Relaxed structures: Na0.5Ag0.5NbO3/BaTiO3 on K0.5Ag0.5NbO3(001)

Each layer is strained to the substrate's lattice, and an alloy is one ordered cell. In a superlattice, the layers' middles were held while the interfaces relaxed.

Bulk Na0.5Ag0.5NbO3, strained in its (001) plane, started from a⁻a⁻c⁺ tilts (Na0.5Ag0.5NbO3), relaxed in r2SCAN:
{"group": "P2_1/m", "cell": {"a": 5.603, "b": 7.794, "c": 5.603, "beta": 90.0}, "sites": [["Ag", "2e", 0.0039, 0.75, 0.4952], ["Na", "2e", 0.4972, 0.25, 0.0034], ["Nb", "2a", 0, 0, 0], ["Nb", "2d", 0.5, 0, 0.5], ["O", "2e", 0.0409, 0.75, 0.0466], ["O", "2e", 0.45, 0.75, 0.4635], ["O", "4f", 0.2265, 0.0427, 0.2734], ["O", "4f", 0.2816, 0.002, 0.7815]]}

Bulk Na0.5Ag0.5NbO3, strained in its (001) plane, started from a⁻a⁻c⁻ tilts (Na0.5Ag0.5NbO3), relaxed in r2SCAN:
{"group": "P2/c", "cell": {"a": 5.603, "b": 5.603, "c": 7.758, "beta": 90.01}, "sites": [["Ag", "2f", 0.5, 0.0051, 0.25], ["Na", "2e", 0, 0.4927, 0.25], ["Nb", "2a", 0, 0, 0], ["Nb", "2b", 0.5, 0.5, 0], ["O", "2e", 0, 0.0717, 0.75], ["O", "2f", 0.5, 0.4266, 0.75], ["O", "4g", 0.2465, 0.2539, 0.4633], ["O", "4g", 0.247, 0.2533, 0.0368]]}

A superlattice of the two layers (6 Ag, 11 Ba, 7 Na, 13 Nb, 72 O and 11 Ti atoms), relaxed in r2SCAN:
120
Lattice="5.603 0 0 0 5.603 0 0 0 47.4286" pbc="T T T"
O 1.432 4.205 0.011
O 4.233 4.219 0.136
O 2.779 2.76 1.979
Ba 5.602 2.789 2.02
Ba 2.802 5.595 2.019
O 0.021 0.022 2.052
O 1.364 1.392 4.04
O 4.154 1.411 4.024
O 1.363 4.204 4.02
O 4.154 4.179 4.006
Ti 0.079 5.599 3.98
Ti 2.872 2.791 4.057
Ba 0.011 2.8 6.037
O 2.796 2.802 6.023
Ba 2.813 5.599 6.037
O 5.591 5.597 6.054
Ti 0 0 8.036
O 1.401 1.401 8.036
O 4.202 1.401 8.036
Ti 2.801 2.801 8.036
O 1.401 4.202 8.036
O 4.202 4.202 8.036
O 0 0 10.045
Ba 2.802 0 10.045
Ba 0 2.802 10.045
O 2.801 2.802 10.045
Ti 0 0 12.053
O 1.401 1.401 12.053
O 4.202 1.401 12.053
Ti 2.801 2.801 12.053
O 1.401 4.202 12.053
O 4.202 4.202 12.053
O 0 0 14.062
Ba 2.801 0 14.062
Ba 0 2.801 14.062
O 2.802 2.801 14.062
O 1.41 1.45 16.065
O 4.191 1.451 16.07
Ti 2.8 2.727 16.073
O 1.387 4.254 16.073
O 4.213 4.254 16.077
Ti 0 5.531 16.061
O 0.004 0.018 18.087
Ba 2.798 0.017 18.1
Ba 0.001 2.809 18.07
O 2.789 2.796 18.077
O 4.193 4.15 20.04
Ti 5.601 0.097 20.065
O 1.382 1.342 20.142
O 4.209 1.359 20.097
Ti 2.814 2.923 20.079
O 1.412 4.159 20.075
Na 2.891 0.103 21.868
Ba 0.031 2.812 21.986
O 2.834 2.889 22.108
O 5.472 5.526 22.101
O 1.561 1.2 23.826
Nb 0.117 0.021 24.04
O 4.329 1.554 24.077
Nb 2.893 2.843 24.076
O 1.179 4.012 24.134
O 3.997 4.362 24.229
Na 2.723 0.069 26.032
O 0.186 0.235 26.022
O 2.591 2.566 26.021
Ag 5.59 2.74 26.029
O 4.381 4.001 27.617
O 1.631 4.434 27.95
Nb 5.399 5.557 27.93
O 3.957 1.141 27.978
Nb 2.597 2.826 27.977
O 1.206 1.592 28.281
Na 2.674 0.038 29.913
Ag 5.513 2.796 29.931
O 3.087 2.998 29.894
O 5.415 5.324 29.902
O 1.269 1.532 31.507
Nb 0 0 31.841
Nb 2.801 2.801 31.841
O 1.578 4.379 31.825
O 4.025 1.224 31.856
O 4.334 4.071 32.174
O 0.229 0.261 33.789
O 2.522 2.597 33.789
Ag 0.022 2.775 33.789
Na 2.817 5.584 33.789
O 4.334 4.071 35.404
Nb 0 0 35.738
O 4.025 1.224 35.722
Nb 2.801 2.801 35.738
O 1.578 4.379 35.753
O 1.269 1.532 36.071
Na 2.786 0.019 37.686
Ag 5.581 2.828 37.686
O 3.081 3.006 37.686
O 5.374 5.342 37.686
O 1.246 1.578 39.286
O 4.001 1.2 39.638
Nb 2.622 2.825 39.591
O 1.625 4.431 39.619
Nb 5.433 5.574 39.66
O 4.364 4.052 39.984
O 0.224 0.282 41.57
O 2.524 2.598 41.567
Ag 0.053 2.771 41.569
Na 2.808 5.59 41.558
O 4.4 4.01 43.214
Nb 0.202 0.046 43.55
O 3.973 1.164 43.507
Nb 3.002 2.771 43.461
O 1.646 4.455 43.504
O 1.216 1.61 43.846
O 3.005 2.981 45.438
Ag 0.023 2.844 45.538
O 5.447 5.396 45.465
Na 2.9 5.558 45.464
O 1.45 1.375 47.318
Ti 5.505 5.567 47.334
O 4.252 1.381 47.421
Nb 2.744 2.793 47.354
